Relaxed surfaces of Y4Ge2N (I4/mmm)

Miller indices refer to the conventional cell with roughly a = 4.6 Å, c = 15.3 Å. A slab's termination, or an adsorbate's site, needn't be the most stable one. Unless it was free, the lattice is the bulk crystal's, which may come from another functional.

A (001) slab with H added as an adsorbate (4 Ge, 1 H, 2 N and 8 Y atoms), relaxed in RPBE with the first 10 atoms held:
15
Lattice="4.6208 4.6208 0 -4.6208 4.6208 0 0 0 20.5366" pbc="T T F"
Y 0 0 6.575
Y 0 4.621 6.575
Ge -2.31 2.31 6.833
Ge 2.31 2.31 6.833
N 0 0 9.018
Y 0 2.31 9.018
Y -2.31 4.621 9.018
N 0 4.621 9.018
Y 2.31 4.621 9.018
Y 0 6.931 9.018
Ge -2.311 2.313 11.131
Ge 2.311 2.313 11.131
Y 0 9.24 11.495
Y 0 4.613 11.831
H 0 4.657 13.82

A (001) slab with H added as an adsorbate (4 Ge, 1 H, 2 N and 8 Y atoms), relaxed in RPBE with the first 10 atoms held:
15
Lattice="4.6208 4.6208 0 -4.6208 4.6208 0 0 0 20.5366" pbc="T T F"
Y 0 0 6.575
Y 0 4.621 6.575
Ge -2.31 2.31 6.833
Ge 2.31 2.31 6.833
N 0 0 9.018
Y 0 2.31 9.018
Y -2.31 4.621 9.018
N 0 4.621 9.018
Y 2.31 4.621 9.018
Y 0 6.931 9.018
Ge -2.09 2.31 11.228
Ge 2.09 2.31 11.228
H 0 6.931 11.17
Y 0 4.697 11.475
Y 0 9.165 11.475

A (001) slab with OH added as an adsorbate (4 Ge, 1 H, 2 N, 1 O and 8 Y atoms), relaxed in RPBE with the first 10 atoms held:
16
Lattice="4.6208 4.6208 0 -4.6208 4.6208 0 0 0 20.5366" pbc="T T F"
Y 0 0 6.575
Y 0 4.621 6.575
Ge -2.31 2.31 6.833
Ge 2.31 2.31 6.833
N 0 0 9.018
Y 0 2.31 9.018
Y -2.31 4.621 9.018
N 0 4.621 9.018
Y 2.31 4.621 9.018
Y 0 6.931 9.018
Ge -2.311 2.311 11.121
Ge 2.31 2.311 11.121
Y 0 4.62 11.468
Y -0.001 0.001 11.849
O -0.008 0.012 13.857
H -0.02 0.035 14.819

A (001) slab with OH added as an adsorbate (4 Ge, 1 H, 2 N, 1 O and 8 Y atoms), relaxed in RPBE with the first 10 atoms held:
16
Lattice="4.6208 4.6208 0 -4.6208 4.6208 0 0 0 20.5366" pbc="T T F"
Y 0 0 6.575
Y 0 4.621 6.575
Ge -2.31 2.31 6.833
Ge 2.31 2.31 6.833
N 0 0 9.018
Y 0 2.31 9.018
Y -2.31 4.621 9.018
N 0 4.621 9.018
Y 2.31 4.621 9.018
Y 0 6.931 9.018
Ge 2.31 2.384 11.083
Ge 2.31 6.887 11.075
Y -4.106 4.571 11.797
Y -0.514 4.571 11.797
O -2.31 4.697 13.295
H -2.31 5.615 13.629

A (001) slab (4 Ge, 2 N and 8 Y atoms), relaxed in RPBE with the first 10 atoms held:
14
Lattice="4.6208 4.6208 0 -4.6208 4.6208 0 0 0 20.5366" pbc="T T F"
Y 0 0 6.575
Y 0 4.621 6.575
Ge -2.31 2.31 6.833
Ge 2.31 2.31 6.833
N 0 0 9.018
Y 0 2.31 9.018
Y -2.31 4.621 9.018
N 0 4.621 9.018
Y 2.31 4.621 9.018
Y 0 6.931 9.018
Ge -2.311 2.311 11.204
Ge 2.31 2.311 11.204
Y -0.001 0.001 11.457
Y 0 4.62 11.457

A (213) slab (24 Ge, 12 N and 48 Y atoms), relaxed in r2SCAN:
84
Lattice="10.2335 0 0 -2.0467 16.4411 0 0 0 26.6916" pbc="T T F"
Y -0.113 16.226 7.673
Y 2.334 13.456 8.177
Y 5.236 0.28 8.393
Y 3.306 4.988 8.427
Ge 5.914 5.996 8.634
Y 3.941 8.407 8.561
Ge 5.045 14.289 8.698
Ge 3.099 2.27 8.831
N -1.907 16.151 8.788
N 9.154 7.878 8.915
Ge 2.387 10.813 8.986
Y 8.278 0.464 9.225
Y 7.197 8.628 9.197
Y 6.262 3.341 9.783
Y 9.194 5.984 9.784
Y 5.146 11.593 9.786
Y 8.106 14.192 9.87
Y 0.209 9.19 9.974
N 6.185 0.842 10.419
Ge 2.113 6.725 10.394
N 5.115 9.018 10.371
Ge 1.046 14.968 10.356
Y 0.94 1.008 10.515
Ge 8.132 11.327 10.629
Ge 9.177 3.153 10.853
Y 4.114 1.237 11.414
Y 4.091 14.944 11.414
Y 5.136 6.65 11.454
Y 3.11 9.429 11.508
Y 1.085 12.202 11.489
Y 1.978 4.029 11.656
Ge 8.131 7.382 12.272
Y 6.172 9.71 12.308
N 1.019 9.811 12.268
Ge 7.18 15.665 12.295
Y 7.284 1.498 12.357
N 2.046 1.565 12.431
Ge 5.129 3.879 12.619
Ge 4.13 12.123 12.639
Y -1.057 10.123 13.1
Y 0.952 7.402 13.229
Y 0.05 15.622 13.255
Y 7.114 12.862 13.437
Y 8.258 4.641 13.463
Y 0.033 1.919 13.591
Ge 4.081 8.164 14.073
Ge 3.034 16.361 14.053
Y 1.926 10.545 14.335
N 7.164 10.477 14.26
N 8.191 2.231 14.424
Y 3.038 2.332 14.384
Ge 1.079 4.661 14.419
Ge -0.017 12.818 14.397
Y 7.232 8.014 15.036
Y 6.1 2.614 15.184
Y 4.074 5.392 15.238
Y 6.078 16.281 15.203
Y 5.096 10.806 15.278
Y 3.072 13.539 15.277
Ge 0.033 8.889 15.839
Ge 1.078 0.715 16.062
Y 8.27 11.034 16.177
N 4.095 3.025 16.32
Ge 7.097 5.318 16.297
N 3.025 11.2 16.273
Ge 6.118 13.515 16.336
Y 9.001 2.852 16.717
Y -0.942 14.291 16.822
Y 4.064 0.449 16.905
Y 0.016 6.058 16.907
Y 2.948 8.701 16.908
Y 2.013 3.414 17.495
Y 0.932 11.578 17.467
Ge 6.823 1.229 17.706
N 0.056 4.164 17.777
Ge 6.111 9.772 17.861
N -1.163 12.333 17.903
Ge 2.118 14.194 17.994
Y 5.27 3.635 18.131
Ge 3.296 6.046 18.057
Y 5.904 7.054 18.264
Y 3.974 11.762 18.299
Y 4.83 15.027 18.515
Y 7.277 12.258 19.019

A (101) slab (8 Ge, 4 N and 16 Y atoms), relaxed in r2SCAN with the first 14 atoms held:
28
Lattice="4.5765 0 0 -2.2883 7.9617 0 0 0 32.0904" pbc="T T F"
Y 0 6.646 12.033
N 2.288 6.646 12.033
Y 0 1.162 12.777
Ge 0 3.968 13.619
Y 2.288 5.989 14.225
Ge 2.288 0.048 14.832
Y 2.288 2.854 15.673
Y 0 5.331 16.417
N 2.288 5.331 16.417
Y 2.288 7.808 17.16
Ge 0 2.652 18.002
Y 2.288 4.673 18.609
Ge 0 6.694 19.215
Y 2.288 1.538 20.057
Y 2.288 0.038 7.658
N 0 0.467 7.82
Y 0 2.39 8.929
Ge 0 5.298 9.335
Y 2.288 7.046 9.735
Ge 2.288 1.335 10.518
Y 2.288 4.134 11.438
Y 0 4.008 20.793
N 2.288 3.993 20.884
Y 2.288 6.586 21.341
Ge 0 1.434 22.391
Y 2.288 3.691 23.158
Ge 0 5.506 23.273
Y 2.288 0.221 23.709

A (112) slab (16 Ge, 8 N and 32 Y atoms), relaxed in r2SCAN:
56
Lattice="8.284 0 0 0 12.9444 0 0 0 27.2159" pbc="T T F"
N 0.341 0 8.022
Ge 1.792 3.432 8.73
Ge 1.792 9.512 8.73
Y 7.595 1.676 8.78
Y 7.595 11.269 8.78
Y 2.254 0 8.853
Y 7.494 4.809 8.986
Y 7.494 8.136 8.986
Y 2.304 6.472 9.131
Ge 5.094 0 9.835
Y 4.439 3.227 9.787
Y 4.439 9.718 9.787
Ge 5.056 6.472 9.911
N 7.02 3.292 10.572
N 7.02 9.653 10.572
Ge 0.661 0 11.519
Ge 0.589 6.472 11.522
Y 1.028 3.25 11.575
Y 1.028 9.695 11.575
Y 6.405 1.602 12.002
Y 6.405 11.342 12.002
Y 6.348 4.845 12.137
Y 6.348 8.099 12.137
Y 3.405 0 12.626
Y 3.353 6.472 12.742
Ge 3.809 3.235 12.804
Ge 3.809 9.709 12.804
N 5.778 0 13.563
N 5.734 6.472 13.653
Ge 7.702 3.237 14.411
Ge 7.702 9.708 14.411
Y 8.158 0 14.474
Y 8.106 6.472 14.59
Y 5.163 1.627 15.079
Y 5.163 11.317 15.079
Y 5.106 4.87 15.214
Y 5.106 8.075 15.214
Y 2.199 3.223 15.64
Y 2.199 9.722 15.64
Ge 2.638 0 15.694
Ge 2.567 6.472 15.697
N 4.491 3.181 16.644
N 4.491 9.764 16.644
Ge 6.455 0 17.305
Y 7.072 3.245 17.428
Ge 6.418 6.472 17.381
Y 7.072 9.699 17.428
Y 0.923 0 18.085
Y 4.017 1.663 18.23
Y 4.017 11.281 18.23
Y 3.916 4.796 18.436
Y 0.973 6.472 18.362
Y 3.916 8.148 18.436
Ge 1.435 3.04 18.486
Ge 1.435 9.904 18.486
N 2.887 6.472 19.194

A (111) slab (28 Ge, 14 N and 56 Y atoms), relaxed in r2SCAN:
98
Lattice="6.4722 0 0 0 31.1821 0 0 0 26.3797" pbc="T T F"
Y 1.857 0.301 7.931
N 6.353 8.485 8.004
Y 5.104 15.92 7.955
Ge 6.351 25.66 8.326
Ge 3.114 10.12 8.395
Y 6.409 10.523 8.48
Y 4.616 7.597 8.721
Y 3.377 26.226 8.666
Ge 6.238 13.483 8.927
Y 1.466 23.3 8.927
Ge 3.001 29.034 8.888
Y 3.255 12.802 8.983
Y 0.09 28.394 8.985
Y 1.477 7.636 9.125
Y 4.853 23.183 9.147
N 0.147 0.187 9.206
N 3.397 15.835 9.234
Ge 3.111 2.031 9.82
Ge 6.35 17.673 9.824
Y 6.435 2.436 10.048
Y 3.235 18.068 10.073
Y 1.438 15.294 10.415
Y 4.68 30.833 10.416
Y 3.185 4.816 10.489
Ge 0.062 5.309 10.454
Y 6.467 20.445 10.481
Ge 3.299 20.973 10.452
N 3.282 7.402 10.779
N 0.044 23.062 10.772
Y 4.694 15.175 11.044
Y 1.469 30.764 11.016
Y 3.268 9.84 11.29
Ge 3.307 25.055 11.308
Y 6.455 25.484 11.324
Ge 0.097 9.5 11.407
Y 0.044 12.379 11.915
Ge 3.214 12.823 11.966
Y 3.244 27.973 11.954
Ge 6.464 28.41 11.967
Y 5.076 7.124 12.138
Y 1.792 22.744 12.217
N 3.29 30.511 12.349
N 0.053 14.969 12.374
Y 1.791 7.107 12.524
Y 4.996 22.716 12.514
Ge 6.469 1.385 12.85
Y 3.313 1.781 12.885
Ge 3.233 17.011 12.853
Y 0.069 17.403 12.891
Y 0.069 4.304 13.489
Ge 3.233 4.696 13.526
Y 3.313 19.926 13.494
Ge 6.469 20.322 13.529
Y 1.791 14.6 13.856
Y 4.996 30.173 13.866
N 0.053 6.739 14.006
N 3.29 22.379 14.03
Y 5.076 14.584 14.242
Y 1.792 30.146 14.162
Ge 3.214 8.884 14.414
Ge 6.464 24.48 14.412
Y 3.244 24.916 14.426
Y 0.044 9.328 14.465
Ge 0.097 12.207 14.973
Y 3.268 11.867 15.09
Y 6.455 27.405 15.056
Ge 3.307 27.834 15.072
Y 4.694 6.533 15.336
Y 1.469 22.126 15.363
N 3.282 14.305 15.6
N 0.044 29.827 15.608
Ge 3.299 0.734 15.927
Y 6.467 1.263 15.898
Ge 0.062 16.398 15.926
Y 3.185 16.892 15.891
Y 1.438 6.414 15.965
Y 4.68 22.056 15.964
Y 3.235 3.64 16.307
Y 6.435 19.271 16.332
Ge 6.35 4.035 16.556
Ge 3.111 19.676 16.56
N 3.397 5.872 17.146
N 0.147 21.521 17.173
Y 4.853 29.706 17.233
Y 1.477 14.072 17.255
Y 3.255 8.906 17.397
Y 0.09 24.496 17.395
Ge 6.238 8.224 17.452
Ge 3.001 23.856 17.491
Y 1.466 29.589 17.453
Y 4.616 14.111 17.658
Y 3.377 26.663 17.714
Y 6.409 11.185 17.899
Ge 3.114 11.587 17.984
Ge 6.351 27.23 18.054
Y 5.104 5.787 18.424
N 6.353 13.222 18.376
Y 1.857 21.406 18.449

A (107) slab (24 Ge, 12 N and 48 Y atoms), relaxed in r2SCAN:
84
Lattice="9.1531 0 0 -2.2883 17.7405 0 0 0 27.1034" pbc="T T F"
Y 0.029 2.284 7.773
Ge 4.566 14.541 7.769
Ge 0.011 14.592 7.786
Y 2.421 0.024 8.45
Y 6.711 0.145 8.386
Y 2.274 12.522 8.375
Y 6.879 12.556 8.37
N -0.01 0.289 8.618
N 4.578 0.099 8.888
Y 6.8 15.732 9.215
Y 2.356 15.629 9.339
Y 4.561 4.491 9.36
Ge 7 2.91 9.542
Ge 2.175 2.859 9.569
Ge 4.579 10.664 9.649
Ge -0.002 10.682 9.722
Y 0.032 4.781 9.889
Y 2.076 8.563 10.332
Y 7.072 8.586 10.337
N 6.866 13.696 10.533
N 2.283 13.654 10.585
Y 4.585 13.65 10.563
Y -0.011 13.801 10.557
Y -0.007 1.015 10.944
Y 4.572 1.005 10.933
Ge 4.607 16.628 11.451
Ge -0.037 16.662 11.465
Ge 4.572 6.468 11.565
Y 2.205 11.634 11.62
Y 6.943 11.661 11.615
Ge -0.012 6.876 11.658
Y 6.508 4.014 12.244
Y 2.654 3.991 12.261
Y 4.574 9.497 12.365
N 6.865 9.522 12.548
N 2.283 9.5 12.555
Y 2.309 14.834 12.845
Y 6.845 14.891 12.807
Y -0.002 9.618 12.95
Ge 4.569 12.568 13.382
Y 2.364 7.401 13.548
Ge -0.001 12.568 13.473
Ge 0.001 2.252 13.63
Y 6.789 7.419 13.555
Ge 4.584 2.252 13.721
Y 0.002 5.202 14.153
Y 0.02 17.67 14.296
Y 4.556 17.727 14.258
N 6.87 5.321 14.548
N 2.288 5.298 14.555
Y 4.579 5.323 14.738
Y 6.499 10.829 14.842
Y 2.645 10.807 14.859
Ge 0.012 7.944 15.445
Y 2.21 3.16 15.488
Y 6.948 3.186 15.483
Ge 4.581 8.352 15.539
Ge 6.902 15.899 15.638
Ge 2.258 15.933 15.652
Y 0.007 13.805 16.16
Y 4.581 13.815 16.17
Y 0.011 1.02 16.546
Y 4.568 1.17 16.54
N 6.87 1.166 16.519
N 2.287 1.124 16.57
Y 2.081 6.234 16.767
Y 7.077 6.257 16.772
Y -0.032 10.039 17.215
Ge 0.002 4.138 17.381
Ge 4.574 4.156 17.455
Ge 6.978 11.961 17.534
Ge 2.153 11.91 17.562
Y 4.593 10.329 17.743
Y 4.509 16.932 17.764
Y 0.064 16.829 17.889
N 4.576 14.721 18.215
N 0.01 14.531 18.486
Y 2.274 2.265 18.733
Y 6.879 2.298 18.729
Y 2.442 14.675 18.717
Y 6.732 14.796 18.654
Ge -0.011 0.229 19.317
Ge 4.587 0.279 19.334
Y -0.029 12.536 19.33

A (301) slab (14 Ge, 7 N and 28 Y atoms), relaxed in r2SCAN with the first 18 atoms held:
49
Lattice="4.5765 0 0 -2.2883 22.9914 0 0 0 25.6682" pbc="T T F"
Y 2.288 9.934 10.943
Ge 2.288 12.849 11.235
Y 0 14.948 11.445
Ge 2.288 17.048 11.655
Y 2.288 19.962 11.946
Y 0 22.536 12.204
N 2.288 22.536 12.204
Y 0 2.118 12.461
Ge 0 5.033 12.753
Y 2.288 7.132 12.963
Ge 0 9.232 13.173
Y 0 12.147 13.464
N 0 14.72 13.722
Y 2.288 14.72 13.722
Y 0 17.294 13.979
Ge 0 20.209 14.271
Y 2.288 22.308 14.481
Ge 2.288 1.416 14.691
Y 2.288 0.025 7.603
N 0 0.482 7.691
Y 2.288 7.632 8.282
Y 0 2.602 8.398
Ge 0 5.521 8.428
Ge 0 9.693 8.884
Y 2.288 15.237 8.874
Y 0 12.471 9.195
N 0 15.437 9.185
Y 0 17.72 9.72
Ge 0 20.693 9.818
Y 2.288 22.543 9.845
Ge 2.288 1.859 10.198
Y 2.288 4.892 10.412
Y 0 7.393 10.627
N 2.288 7.379 10.639
Y 2.288 4.401 14.976
Y 0 6.888 15.28
N 2.288 6.903 15.291
Y 2.288 9.414 15.375
Ge 2.288 12.438 15.762
Ge 2.288 16.646 15.894
Y 0 14.776 16.13
Y 2.288 19.541 16.198
Y 0 1.825 16.704
N 2.288 21.828 16.737
Ge 0 4.61 17.05
Y 0 22.047 17.056
Y 0 11.478 17.344
Ge 0 8.748 17.496
Y 2.288 6.675 17.632

A (217) slab (28 Ge, 14 N and 56 Y atoms), relaxed in r2SCAN:
98
Lattice="10.2335 0 0 2.0467 20.9253 0 0 0 25.7422" pbc="T T F"
Y 11.177 19.561 7.804
Y 2.678 9.669 8.06
N 6.151 19.411 8.126
Y 4.231 20.249 8.137
Ge 2.95 17.528 8.516
Ge 3.33 2.264 8.552
Y 9.71 6.323 8.584
Ge 4.281 12.771 8.554
Y 5.395 0.072 8.704
Ge 2.236 6.952 8.677
Y 10.563 16.467 8.767
Y 6.052 10.531 8.879
Y 6.04 3.402 9.141
Y 7.077 13.743 9.085
N 2.062 20.799 9.167
N 1.116 10.283 9.338
Y 9.266 11.01 9.568
Y 6.172 17.942 9.618
Y 4.961 7.388 9.84
Y 8.336 0.959 9.869
Ge 8.002 8.266 9.859
Ge 9.332 18.809 9.937
Ge 9.158 3.848 10.008
Ge 10.058 14.024 9.95
Y 3.382 15.21 10.247
Y 1.131 1.593 10.278
Y 2.076 12.036 10.346
Y 2.216 4.752 10.414
N 7.184 11.805 10.513
N 6.21 1.474 10.554
Y 1.128 8.679 10.965
Y 2.17 19.178 10.969
Ge 4.115 9.672 11.345
Y 4.106 1.98 11.369
Y 5.125 12.439 11.403
Ge 6.172 15.447 11.411
Ge 5.087 20.11 11.409
Ge 5.125 5.001 11.471
Y 8.3 6.153 11.998
N 2.051 2.794 12.096
N 3.059 13.241 12.071
Y 8.24 13.172 12.117
Y 9.218 16.633 12.06
Y 7.149 2.818 12.221
Y 7.206 9.915 12.189
Y 8.252 20.428 12.246
Ge 10.226 11.031 12.723
Ge 9.206 0.598 12.795
Y 11.261 14.026 12.826
Y 10.229 3.443 12.916
Ge 2.051 16.871 12.947
Ge 1.031 6.438 13.019
Y 4.107 14.651 13.522
Y 5.051 17.966 13.496
Y 3.017 4.297 13.625
Y 4.051 7.554 13.553
N 9.206 14.675 13.647
Y 2.039 0.837 13.682
N 8.198 4.228 13.671
Y 2.957 11.316 13.744
Ge 5.085 2.022 14.331
Y 6.132 5.03 14.339
Ge 6.132 12.468 14.272
Ge 8.217 18.285 14.333
Ge 7.142 7.797 14.398
Y 7.151 15.489 14.374
Y 10.128 8.79 14.778
Y 11.134 19.216 14.774
N 4.073 5.664 15.23
N 5.047 15.995 15.188
Y 9.041 12.717 15.328
Y 9.181 5.433 15.397
Y 7.875 2.259 15.495
Y 10.126 15.876 15.464
Ge 2.099 13.621 15.734
Ge 1.199 3.445 15.792
Ge 3.972 19.585 15.805
Ge 3.255 9.203 15.883
Y 6.296 10.081 15.903
Y 2.921 16.51 15.873
Y 7.132 20.453 16.125
Y 1.991 6.459 16.174
N 10.141 7.186 16.404
Y 5.217 14.067 16.601
N 11.242 17.595 16.575
Y 4.179 3.726 16.657
Y 5.205 6.938 16.863
Y 0.694 1.003 16.976
Y 5.862 17.397 17.038
Ge 9.021 10.517 17.066
Ge 6.975 4.698 17.188
Y 1.547 11.146 17.158
Ge 7.927 15.205 17.191
Ge 10.354 20.866 17.226
Y 9.072 18.145 17.605
N 7.153 18.984 17.616
Y 8.579 7.8 17.682
Y 2.126 18.833 17.938

A (001) slab with NY2 beyond the crystal's formula (2 Ge, 2 N and 6 Y atoms), relaxed in r2SCAN:
10
Lattice="4.5765 0 0 0 4.5765 0 0 0 22.9258" pbc="T T F"
Y 2.288 0 7.579
Y 0 2.288 7.579
N 0 0 7.883
Ge 2.288 2.288 9.715
Y 0 0 10.215
Y 2.288 2.288 12.71
Ge 0 0 13.211
N 2.288 2.288 15.043
Y 2.288 0 15.347
Y 0 2.288 15.347
